Relaxed structures from a DFT study of the reaction N-H* + N-Hf(NH2)3* → (N)2Hf(NH2)2* + NH3 (condensation; following N-H* + HfCl4 → N-HfCl3* + HCl and then N-HfCl3* + NH3 → N-HfCl2(NH2)* + HCl and then N-HfCl2(NH2)* + NH3 → N-HfCl(NH2)2* + HCl and then N-HfCl(NH2)2* + NH3 → N-Hf(NH2)3* + HCl; the grafted Hf is bonded to one N and two NH2 of the surface) on β-Si3N4(0001) with 6.0 NH2 and 6.0 NH per nm²

They can include metastable forms and reference structures, such as a clean host or a free molecule. Learned potentials proposed many of the starting structures, and made any amorphous part.

A slab (H47HfN71Si45), relaxed in r2SCAN+rVV10 with the first 60 atoms held:
164
Lattice="13.1581 0 0 -6.5791 11.3953 0 0 0 25" pbc="T T F"
H 10.907 0.976 6
H 6.859 1.361 6
H 1.971 1.461 6
H 4.328 4.775 6
H 0.28 5.159 6
H 8.55 5.26 6
H -2.251 8.573 6
H 6.859 8.958 6
H 1.971 9.058 6
H 4.546 1.866 6.36
H -0.657 2.727 6.36
H 9.268 3.005 6.359
H -2.033 5.664 6.36
H 5.922 6.525 6.36
H 2.69 6.803 6.359
H 4.546 9.463 6.36
H -0.657 10.323 6.36
H -3.89 10.602 6.359
N 8.772 0 7.197
Si 10.487 0.212 7.197
Si 7.731 1.378 7.197
Si 1.52 2.207 7.197
N -0.203 2.392 7.197
N 4.609 2.426 7.197
N 8.752 2.779 7.197
N 2.193 3.798 7.197
Si 3.908 4.011 7.197
Si 1.152 5.177 7.197
Si 8.099 6.006 7.197
N -1.97 6.225 7.197
N 6.376 6.19 7.197
N 2.173 6.577 7.197
N -4.386 7.597 7.197
Si -2.672 7.809 7.197
Si 7.731 8.975 7.197
Si 1.52 9.804 7.197
N -0.203 9.989 7.197
N 4.609 10.023 7.197
N -4.406 10.375 7.197
N 4.386 0 8.649
N 10.985 1.02 8.649
N 1.97 1.372 8.649
N 6.782 1.406 8.649
Si 5.059 1.591 8.649
Si -1.152 2.42 8.649
Si 9.251 3.586 8.649
N -2.193 3.798 8.649
N 4.406 4.818 8.649
N 0.203 5.205 8.649
N 8.549 5.171 8.649
Si -1.52 5.39 8.649
Si 5.427 6.218 8.649
Si 2.672 7.384 8.649
N 4.386 7.597 8.649
N -2.173 8.617 8.649
N 1.97 8.969 8.649
N 6.782 9.003 8.649
Si 5.059 9.188 8.649
Si -1.152 10.017 8.649
Si -3.908 11.183 8.649
N 8.774 0 10.125
Si 10.496 0.198 10.101
Si 7.738 1.387 10.097
Si 1.504 2.213 10.104
N -0.222 2.401 10.093
N 4.621 2.419 10.097
N 8.754 2.793 10.1
N 2.195 3.802 10.125
Si 3.914 4.002 10.104
Si 1.157 5.188 10.104
Si 8.091 6.007 10.104
N -1.96 6.212 10.099
N 6.364 6.185 10.096
N 2.19 6.583 10.095
N -4.379 7.596 10.13
Si -2.657 7.802 10.114
Si 7.744 8.983 10.1
Si 1.507 9.806 10.088
N -0.214 10 10.084
N 4.625 10.007 10.102
N -4.409 10.395 10.094
Si -1.175 2.421 11.548
N 2 8.971 11.527
Si -1.164 10.028 11.548
N 4.364 0.013 11.623
N 10.993 1.001 11.553
N 1.938 1.395 11.564
N 6.789 1.402 11.555
Si 5.067 1.583 11.551
Si 9.23 3.599 11.569
N 4.424 4.787 11.568
N 0.217 5.219 11.559
N 8.531 5.175 11.563
Si -1.506 5.395 11.569
Si 5.435 6.191 11.566
Si 2.684 7.389 11.552
N -2.162 8.615 11.562
N 6.811 8.996 11.559
Si 5.094 9.167 11.551
Si -3.931 11.217 11.552
N 10.947 3.804 11.658
N 4.402 7.582 11.659
N -0.189 2.436 12.931
N 6.446 6.216 12.947
N -1.999 6.271 12.947
Si 1.496 9.82 12.935
N 4.606 10.046 12.937
N -0.158 10.074 12.885
N -4.417 10.338 12.933
Si 10.51 0.217 13.016
Si 7.737 1.303 12.991
Si 1.496 2.224 13.04
N 4.584 2.435 12.964
N 8.719 2.706 12.956
Si 3.899 4.011 13.029
Si 1.146 5.165 13.026
Si 8.147 6.022 13.028
N 2.168 6.545 12.952
Si 7.749 8.955 13.02
Si -2.628 7.865 13.062
N 2.233 11.365 13.144
N 2.199 3.799 13.161
N -4.352 7.606 13.195
H 9.485 2.663 13.629
H -0.537 3.094 13.625
H -2.386 5.641 13.647
H 2.927 6.479 13.631
H 6.084 6.871 13.637
H 4.253 1.774 13.665
H 4.42 9.422 13.712
H -3.712 10.391 13.665
N 10.917 1.099 14.441
N 4.335 4.917 14.436
N 0.164 5.088 14.438
N 8.703 5.18 14.43
H 1.362 0.487 14.514
N 6.79 1.135 14.491
N 1.755 1.422 14.534
H 1.435 8.063 14.502
N -2.098 8.728 14.461
N 6.764 8.907 14.453
N 1.57 9.071 14.516
H 11.881 1.353 14.605
H 6.055 1.834 14.561
H 8.37 4.24 14.582
H 5.316 5.102 14.588
H -0.467 5.847 14.646
H 6.236 9.741 14.668
H 2.705 1.31 14.875
Hf -0.72 10.222 14.908
H 2.33 9.301 15.142
H 10.459 0.796 15.289
H 7.415 1.265 15.284
H 3.876 4.613 15.283
H 0.613 4.719 15.264
H 8.703 5.72 15.283
H -2.65 8.419 15.259
H 7.283 8.605 15.267
N 4.328 0.1 15.579
H -3.111 11.088 15.929
H 4.546 0.88 16.192
N 0.056 9.909 16.8
H 0.858 9.371 17.093
H -0.454 10.187 17.629

A slab (H47HfN71Si45), relaxed in r2SCAN+rVV10 with the first 60 atoms held:
164
Lattice="13.1581 0 0 -6.5791 11.3953 0 0 0 25" pbc="T T F"
H 10.907 0.976 6
H 6.859 1.361 6
H 1.971 1.461 6
H 4.328 4.775 6
H 0.28 5.159 6
H 8.55 5.26 6
H -2.251 8.573 6
H 6.859 8.958 6
H 1.971 9.058 6
H 4.546 1.866 6.36
H -0.657 2.727 6.36
H 9.268 3.005 6.359
H -2.033 5.664 6.36
H 5.922 6.525 6.36
H 2.69 6.803 6.359
H 4.546 9.463 6.36
H -0.657 10.323 6.36
H -3.89 10.602 6.359
N 8.772 0 7.197
Si 10.487 0.212 7.197
Si 7.731 1.378 7.197
Si 1.52 2.207 7.197
N -0.203 2.392 7.197
N 4.609 2.426 7.197
N 8.752 2.779 7.197
N 2.193 3.798 7.197
Si 3.908 4.011 7.197
Si 1.152 5.177 7.197
Si 8.099 6.006 7.197
N -1.97 6.225 7.197
N 6.376 6.19 7.197
N 2.173 6.577 7.197
N -4.386 7.597 7.197
Si -2.672 7.809 7.197
Si 7.731 8.975 7.197
Si 1.52 9.804 7.197
N -0.203 9.989 7.197
N 4.609 10.023 7.197
N -4.406 10.375 7.197
N 4.386 0 8.649
N 10.985 1.02 8.649
N 1.97 1.372 8.649
N 6.782 1.406 8.649
Si 5.059 1.591 8.649
Si -1.152 2.42 8.649
Si 9.251 3.586 8.649
N -2.193 3.798 8.649
N 4.406 4.818 8.649
N 0.203 5.205 8.649
N 8.549 5.171 8.649
Si -1.52 5.39 8.649
Si 5.427 6.218 8.649
Si 2.672 7.384 8.649
N 4.386 7.597 8.649
N -2.173 8.617 8.649
N 1.97 8.969 8.649
N 6.782 9.003 8.649
Si 5.059 9.188 8.649
Si -1.152 10.017 8.649
Si -3.908 11.183 8.649
N 8.774 0.002 10.124
Si 10.495 0.199 10.1
Si 7.736 1.388 10.099
Si 1.504 2.212 10.1
N -0.221 2.402 10.092
N 4.62 2.416 10.099
N 8.753 2.793 10.1
N 2.194 3.8 10.133
Si 3.916 4 10.105
Si 1.157 5.189 10.104
Si 8.09 6.007 10.103
N -1.959 6.213 10.097
N 6.363 6.184 10.095
N 2.189 6.584 10.095
N -4.381 7.596 10.127
Si -2.658 7.803 10.112
Si 7.744 8.982 10.099
Si 1.506 9.807 10.09
N -0.215 9.999 10.088
N 4.623 10.009 10.099
N -4.408 10.394 10.094
Si -1.175 2.424 11.547
N 2 8.974 11.527
Si 5.092 9.169 11.548
N 4.367 0.009 11.635
N 11.001 1.002 11.551
N 1.939 1.385 11.561
N 6.789 1.405 11.558
Si 5.066 1.583 11.56
Si 9.23 3.601 11.568
N 4.42 4.79 11.568
N 0.216 5.223 11.561
N 8.53 5.177 11.561
Si -1.51 5.397 11.566
Si 5.433 6.194 11.564
Si 2.684 7.395 11.55
N -2.167 8.614 11.558
N 6.807 9 11.556
Si -1.158 10.02 11.562
Si -3.924 11.205 11.554
N 10.948 3.806 11.655
N 4.402 7.584 11.655
N -0.18 2.455 12.929
N 6.443 6.219 12.945
N -2.005 6.27 12.945
N 2.177 6.546 12.95
Si 1.496 9.821 12.942
N 4.606 10.047 12.935
N -0.16 10.054 12.905
N -4.424 10.342 12.943
Si 10.507 0.217 13.009
Si 7.741 1.307 12.994
Si 1.508 2.229 13.01
N 4.573 2.436 12.967
N 8.723 2.71 12.953
Si 3.903 4.016 13.031
Si 1.146 5.177 13.025
Si 8.144 6.024 13.026
Si 7.739 8.954 13.019
Si -2.631 7.866 13.06
N 2.235 11.368 13.13
N 2.195 3.805 13.185
N -4.357 7.61 13.188
H 4.154 1.802 13.647
H 9.485 2.671 13.629
H -0.516 3.14 13.605
H -2.408 5.641 13.638
H 2.938 6.48 13.626
H 6.085 6.877 13.633
H -3.674 10.306 13.632
H 4.393 9.418 13.698
N 10.919 1.108 14.429
N 1.96 1.379 14.448
N 4.342 4.929 14.433
N 0.154 5.115 14.438
N 8.703 5.184 14.428
N -2.123 8.754 14.438
N 6.745 8.902 14.446
H 1.549 0.458 14.54
N 6.812 1.124 14.489
H 1.476 8.079 14.532
N 1.623 9.084 14.522
H 11.883 1.37 14.568
H 6.032 1.769 14.576
H 8.368 4.247 14.587
H 5.327 5.114 14.564
H -0.501 5.872 14.577
H 6.208 9.735 14.645
Hf -0.721 10.219 14.952
H 2.4 9.32 15.124
H -2.766 8.581 15.208
H 3.515 0.325 15.335
H 10.48 0.803 15.286
H 7.423 1.271 15.289
H 1.811 1.922 15.289
H 3.919 4.594 15.288
H 0.657 4.908 15.29
H 8.721 5.729 15.278
H 7.271 8.627 15.266
N 4.382 0.007 15.754
H 4.616 0.67 16.487
N 0.084 9.877 16.824
H 0.923 9.39 17.1
H -0.481 10.029 17.65

A slab (H47HfN71Si45), relaxed in r2SCAN+rVV10 with the first 60 atoms held:
164
Lattice="13.1581 0 0 -6.5791 11.3953 0 0 0 25" pbc="T T F"
H 10.907 0.976 6
H 6.859 1.361 6
H 1.971 1.461 6
H 4.328 4.775 6
H 0.28 5.159 6
H 8.55 5.26 6
H -2.251 8.573 6
H 6.859 8.958 6
H 1.971 9.058 6
H 4.546 1.866 6.36
H -0.657 2.727 6.36
H 9.268 3.005 6.359
H -2.033 5.664 6.36
H 5.922 6.525 6.36
H 2.69 6.803 6.359
H 4.546 9.463 6.36
H -0.657 10.323 6.36
H -3.89 10.602 6.359
N 8.772 0 7.197
Si 10.487 0.212 7.197
Si 7.731 1.378 7.197
Si 1.52 2.207 7.197
N -0.203 2.392 7.197
N 4.609 2.426 7.197
N 8.752 2.779 7.197
N 2.193 3.798 7.197
Si 3.908 4.011 7.197
Si 1.152 5.177 7.197
Si 8.099 6.006 7.197
N -1.97 6.225 7.197
N 6.376 6.19 7.197
N 2.173 6.577 7.197
N -4.386 7.597 7.197
Si -2.672 7.809 7.197
Si 7.731 8.975 7.197
Si 1.52 9.804 7.197
N -0.203 9.989 7.197
N 4.609 10.023 7.197
N -4.406 10.375 7.197
N 4.386 0 8.649
N 10.985 1.02 8.649
N 1.97 1.372 8.649
N 6.782 1.406 8.649
Si 5.059 1.591 8.649
Si -1.152 2.42 8.649
Si 9.251 3.586 8.649
N -2.193 3.798 8.649
N 4.406 4.818 8.649
N 0.203 5.205 8.649
N 8.549 5.171 8.649
Si -1.52 5.39 8.649
Si 5.427 6.218 8.649
Si 2.672 7.384 8.649
N 4.386 7.597 8.649
N -2.173 8.617 8.649
N 1.97 8.969 8.649
N 6.782 9.003 8.649
Si 5.059 9.188 8.649
Si -1.152 10.017 8.649
Si -3.908 11.183 8.649
N 8.775 0.002 10.125
Si 10.495 0.199 10.1
Si 7.736 1.388 10.099
Si 1.504 2.212 10.1
N -0.221 2.402 10.092
N 4.62 2.416 10.099
N 8.754 2.793 10.1
N 2.194 3.801 10.132
Si 3.916 4.001 10.105
Si 1.157 5.189 10.104
Si 8.09 6.007 10.103
N -1.96 6.213 10.097
N 6.363 6.185 10.095
N 2.189 6.584 10.095
N -4.381 7.596 10.127
Si -2.658 7.803 10.112
Si 7.744 8.982 10.099
Si 1.506 9.807 10.09
N -0.215 10 10.087
N 4.624 10.008 10.1
N -4.408 10.394 10.094
Si -1.175 2.424 11.547
N 1.999 8.974 11.527
Si 5.092 9.169 11.549
N 4.367 0.009 11.633
N 11.001 1.001 11.551
N 1.938 1.385 11.561
N 6.789 1.405 11.557
Si 5.067 1.583 11.56
Si 9.23 3.601 11.568
N 4.42 4.79 11.567
N 0.216 5.222 11.561
N 8.53 5.177 11.561
Si -1.51 5.397 11.566
Si 5.433 6.195 11.564
Si 2.683 7.394 11.551
N -2.166 8.614 11.557
N 6.808 9.001 11.556
Si -1.158 10.021 11.561
Si -3.924 11.206 11.553
N 10.948 3.806 11.655
N 4.402 7.584 11.656
N -0.181 2.454 12.929
N 6.444 6.219 12.945
N -2.003 6.271 12.946
N 2.177 6.545 12.95
Si 1.494 9.821 12.942
N 4.607 10.046 12.937
N -0.162 10.056 12.904
N -4.422 10.342 12.942
Si 10.507 0.216 13.01
Si 7.741 1.307 12.994
Si 1.508 2.228 13.011
N 4.574 2.437 12.967
N 8.723 2.709 12.953
Si 3.903 4.016 13.031
Si 1.146 5.175 13.025
Si 8.145 6.025 13.025
Si 7.742 8.955 13.018
Si -2.631 7.867 13.06
N 2.235 11.367 13.131
N 2.195 3.804 13.185
N -4.356 7.609 13.185
H 4.157 1.802 13.648
H 9.486 2.671 13.629
H -0.516 3.139 13.606
H -2.408 5.643 13.639
H 2.938 6.478 13.626
H 6.088 6.88 13.633
H -3.672 10.307 13.63
H 4.39 9.417 13.699
N 10.918 1.107 14.431
N 1.957 1.378 14.449
N 4.341 4.931 14.432
N 0.154 5.112 14.438
N 8.704 5.185 14.427
N -2.127 8.758 14.437
N 6.754 8.901 14.448
H 1.542 0.459 14.542
N 6.811 1.125 14.489
H 1.475 8.075 14.529
N 1.615 9.081 14.521
H 11.882 1.369 14.571
H 6.034 1.773 14.576
H 8.368 4.247 14.586
H 5.326 5.118 14.563
H -0.502 5.869 14.577
H 6.21 9.729 14.646
Hf -0.722 10.222 14.951
H 2.387 9.322 15.128
H -2.775 8.591 15.203
H 3.507 0.313 15.345
H 10.479 0.799 15.287
H 7.424 1.269 15.288
H 1.812 1.922 15.289
H 3.918 4.597 15.288
H 0.656 4.902 15.29
H 8.719 5.729 15.277
H 7.281 8.628 15.267
N 4.383 0.01 15.755
H 4.617 0.68 16.481
N 0.089 9.891 16.823
H 0.927 9.406 17.103
H -0.474 10.052 17.649

A slab (H47HfN71Si45), relaxed in r2SCAN+rVV10 with the first 60 atoms held:
164
Lattice="13.1581 0 0 -6.5791 11.3953 0 0 0 25" pbc="T T F"
H 10.907 0.976 6
H 6.859 1.361 6
H 1.971 1.461 6
H 4.328 4.775 6
H 0.28 5.159 6
H 8.55 5.26 6
H -2.251 8.573 6
H 6.859 8.958 6
H 1.971 9.058 6
H 4.546 1.866 6.36
H -0.657 2.727 6.36
H 9.268 3.005 6.359
H -2.033 5.664 6.36
H 5.922 6.525 6.36
H 2.69 6.803 6.359
H 4.546 9.463 6.36
H -0.657 10.323 6.36
H -3.89 10.602 6.359
N 8.772 0 7.197
Si 10.487 0.212 7.197
Si 7.731 1.378 7.197
Si 1.52 2.207 7.197
N -0.203 2.392 7.197
N 4.609 2.426 7.197
N 8.752 2.779 7.197
N 2.193 3.798 7.197
Si 3.908 4.011 7.197
Si 1.152 5.177 7.197
Si 8.099 6.006 7.197
N -1.97 6.225 7.197
N 6.376 6.19 7.197
N 2.173 6.577 7.197
N -4.386 7.597 7.197
Si -2.672 7.809 7.197
Si 7.731 8.975 7.197
Si 1.52 9.804 7.197
N -0.203 9.989 7.197
N 4.609 10.023 7.197
N -4.406 10.375 7.197
N 4.386 0 8.649
N 10.985 1.02 8.649
N 1.97 1.372 8.649
N 6.782 1.406 8.649
Si 5.059 1.591 8.649
Si -1.152 2.42 8.649
Si 9.251 3.586 8.649
N -2.193 3.798 8.649
N 4.406 4.818 8.649
N 0.203 5.205 8.649
N 8.549 5.171 8.649
Si -1.52 5.39 8.649
Si 5.427 6.218 8.649
Si 2.672 7.384 8.649
N 4.386 7.597 8.649
N -2.173 8.617 8.649
N 1.97 8.969 8.649
N 6.782 9.003 8.649
Si 5.059 9.188 8.649
Si -1.152 10.017 8.649
Si -3.908 11.183 8.649
N 8.774 0.001 10.126
Si 10.496 0.198 10.101
Si 7.738 1.387 10.097
Si 1.504 2.213 10.104
N -0.222 2.401 10.093
N 4.622 2.419 10.097
N 8.753 2.793 10.1
N 2.195 3.802 10.125
Si 3.914 4.002 10.104
Si 1.157 5.187 10.104
Si 8.091 6.007 10.104
N -1.96 6.212 10.099
N 6.364 6.184 10.095
N 2.189 6.583 10.095
N -4.379 7.596 10.13
Si -2.657 7.802 10.114
Si 7.744 8.983 10.1
Si 1.507 9.806 10.088
N -0.214 10 10.084
N 4.625 10.007 10.102
N -4.409 10.394 10.094
Si -1.175 2.421 11.548
N 2.001 8.971 11.526
Si -1.164 10.028 11.549
N 4.364 0.012 11.624
N 10.993 1.002 11.552
N 1.939 1.395 11.564
N 6.789 1.401 11.555
Si 5.067 1.583 11.551
Si 9.23 3.6 11.569
N 4.424 4.787 11.568
N 0.217 5.219 11.559
N 8.53 5.176 11.563
Si -1.507 5.395 11.569
Si 5.435 6.191 11.565
Si 2.684 7.389 11.552
N -2.162 8.615 11.562
N 6.811 8.996 11.559
Si 5.094 9.166 11.551
Si -3.931 11.216 11.552
N 10.947 3.804 11.658
N 4.402 7.581 11.659
N -0.189 2.436 12.931
N 6.445 6.216 12.947
N -2 6.272 12.947
Si 1.498 9.82 12.935
N 4.606 10.046 12.936
N -0.157 10.072 12.886
N -4.418 10.337 12.933
Si 10.51 0.217 13.015
Si 7.737 1.303 12.991
Si 1.496 2.224 13.04
N 4.584 2.435 12.964
N 8.718 2.706 12.956
Si 3.899 4.011 13.029
Si 1.147 5.165 13.026
Si 8.147 6.022 13.028
N 2.168 6.545 12.951
Si 7.748 8.955 13.02
Si -2.629 7.865 13.062
N 2.233 11.366 13.142
N 2.199 3.799 13.16
N -4.353 7.607 13.195
H 9.484 2.664 13.629
H -0.536 3.096 13.624
H -2.385 5.642 13.647
H 2.925 6.481 13.631
H 6.083 6.87 13.638
H 4.25 1.774 13.664
H 4.428 9.424 13.714
H -3.715 10.391 13.666
N 10.916 1.099 14.441
N 4.335 4.916 14.436
N 0.165 5.087 14.438
N 8.703 5.18 14.431
H 1.353 0.488 14.509
N 6.789 1.134 14.49
N 1.754 1.42 14.532
H 1.433 8.066 14.505
N -2.097 8.728 14.461
N 6.76 8.91 14.452
N 1.576 9.074 14.517
H 11.879 1.356 14.604
H 6.052 1.832 14.557
H 8.369 4.241 14.584
H 5.316 5.1 14.589
H -0.466 5.845 14.649
H 6.237 9.747 14.666
H 2.704 1.297 14.873
Hf -0.72 10.222 14.909
H 2.343 9.297 15.137
H 10.458 0.797 15.289
H 7.412 1.269 15.284
H 3.874 4.613 15.283
H 0.611 4.712 15.262
H 8.702 5.721 15.284
H -2.648 8.417 15.26
H 7.277 8.608 15.267
N 4.328 0.102 15.578
H -3.105 11.087 15.941
H 4.551 0.884 16.187
N 0.052 9.9 16.8
H 0.857 9.364 17.09
H -0.461 10.169 17.63

A slab (H47HfN71Si45), relaxed in r2SCAN+rVV10 with the first 60 atoms held:
164
Lattice="13.1581 0 0 -6.5791 11.3953 0 0 0 25" pbc="T T F"
H 10.907 0.976 6
H 6.859 1.361 6
H 1.971 1.461 6
H 4.328 4.775 6
H 0.28 5.159 6
H 8.55 5.26 6
H -2.251 8.573 6
H 6.859 8.958 6
H 1.971 9.058 6
H 4.546 1.866 6.36
H -0.657 2.727 6.36
H 9.268 3.005 6.359
H -2.033 5.664 6.36
H 5.922 6.525 6.36
H 2.69 6.803 6.359
H 4.546 9.463 6.36
H -0.657 10.323 6.36
H -3.89 10.602 6.359
N 8.772 0 7.197
Si 10.487 0.212 7.197
Si 7.731 1.378 7.197
Si 1.52 2.207 7.197
N -0.203 2.392 7.197
N 4.609 2.426 7.197
N 8.752 2.779 7.197
N 2.193 3.798 7.197
Si 3.908 4.011 7.197
Si 1.152 5.177 7.197
Si 8.099 6.006 7.197
N -1.97 6.225 7.197
N 6.376 6.19 7.197
N 2.173 6.577 7.197
N -4.386 7.597 7.197
Si -2.672 7.809 7.197
Si 7.731 8.975 7.197
Si 1.52 9.804 7.197
N -0.203 9.989 7.197
N 4.609 10.023 7.197
N -4.406 10.375 7.197
N 4.386 0 8.649
N 10.985 1.02 8.649
N 1.97 1.372 8.649
N 6.782 1.406 8.649
Si 5.059 1.591 8.649
Si -1.152 2.42 8.649
Si 9.251 3.586 8.649
N -2.193 3.798 8.649
N 4.406 4.818 8.649
N 0.203 5.205 8.649
N 8.549 5.171 8.649
Si -1.52 5.39 8.649
Si 5.427 6.218 8.649
Si 2.672 7.384 8.649
N 4.386 7.597 8.649
N -2.173 8.617 8.649
N 1.97 8.969 8.649
N 6.782 9.003 8.649
Si 5.059 9.188 8.649
Si -1.152 10.017 8.649
Si -3.908 11.183 8.649
N 8.774 0.002 10.124
Si 10.495 0.199 10.1
Si 7.736 1.388 10.099
Si 1.504 2.212 10.1
N -0.221 2.402 10.093
N 4.62 2.416 10.099
N 8.753 2.793 10.1
N 2.194 3.8 10.133
Si 3.916 4 10.105
Si 1.157 5.189 10.104
Si 8.09 6.007 10.103
N -1.959 6.213 10.097
N 6.363 6.184 10.095
N 2.189 6.584 10.095
N -4.381 7.596 10.127
Si -2.658 7.803 10.112
Si 7.744 8.982 10.099
Si 1.506 9.807 10.09
N -0.215 9.999 10.087
N 4.623 10.009 10.099
N -4.408 10.394 10.094
Si -1.175 2.424 11.547
N 2 8.974 11.528
Si 5.092 9.169 11.548
N 4.367 0.009 11.634
N 11.001 1.002 11.551
N 1.939 1.386 11.561
N 6.789 1.405 11.558
Si 5.066 1.583 11.56
Si 9.23 3.601 11.568
N 4.421 4.791 11.568
N 0.216 5.223 11.561
N 8.53 5.178 11.561
Si -1.51 5.397 11.566
Si 5.433 6.195 11.564
Si 2.683 7.395 11.551
N -2.167 8.614 11.557
N 6.807 9 11.555
Si -1.158 10.02 11.562
Si -3.924 11.205 11.554
N 10.948 3.806 11.655
N 4.402 7.584 11.656
N -0.18 2.454 12.929
N 6.443 6.219 12.945
N -2.004 6.27 12.946
Si 1.495 9.821 12.943
N 4.606 10.047 12.936
N -0.161 10.054 12.904
N -4.424 10.342 12.942
Si 10.507 0.217 13.009
Si 7.741 1.307 12.994
Si 1.508 2.229 13.01
N 4.573 2.437 12.967
N 8.722 2.71 12.953
Si 3.903 4.016 13.031
Si 1.146 5.176 13.025
Si 8.145 6.025 13.025
N 2.177 6.546 12.95
Si 7.74 8.955 13.018
Si -2.631 7.866 13.06
N 2.235 11.368 13.131
N 2.195 3.805 13.185
N -4.357 7.61 13.186
H 4.155 1.802 13.647
H 9.485 2.671 13.629
H -0.516 3.14 13.605
H -2.408 5.642 13.639
H 2.938 6.479 13.627
H 6.086 6.879 13.633
H -3.673 10.306 13.631
H 4.39 9.417 13.698
N 10.918 1.107 14.43
N 1.959 1.378 14.448
N 4.342 4.929 14.433
N 0.154 5.113 14.438
N 8.704 5.185 14.427
N -2.124 8.755 14.438
N 6.748 8.901 14.447
H 1.547 0.458 14.54
N 6.811 1.125 14.489
H 1.476 8.078 14.533
N 1.62 9.084 14.523
H 11.883 1.368 14.57
H 6.033 1.773 14.576
H 8.368 4.247 14.587
H 5.327 5.116 14.563
H -0.502 5.87 14.576
H 6.208 9.731 14.646
Hf -0.722 10.221 14.951
H 2.394 9.323 15.127
H -2.771 8.585 15.206
H 3.513 0.328 15.335
H 10.479 0.801 15.286
H 7.424 1.269 15.289
H 1.808 1.921 15.289
H 3.92 4.595 15.289
H 0.656 4.905 15.29
H 8.72 5.73 15.278
H 7.275 8.626 15.266
N 4.38 0.008 15.753
H 4.621 0.677 16.477
N 0.085 9.888 16.823
H 0.922 9.4 17.104
H -0.482 10.042 17.648
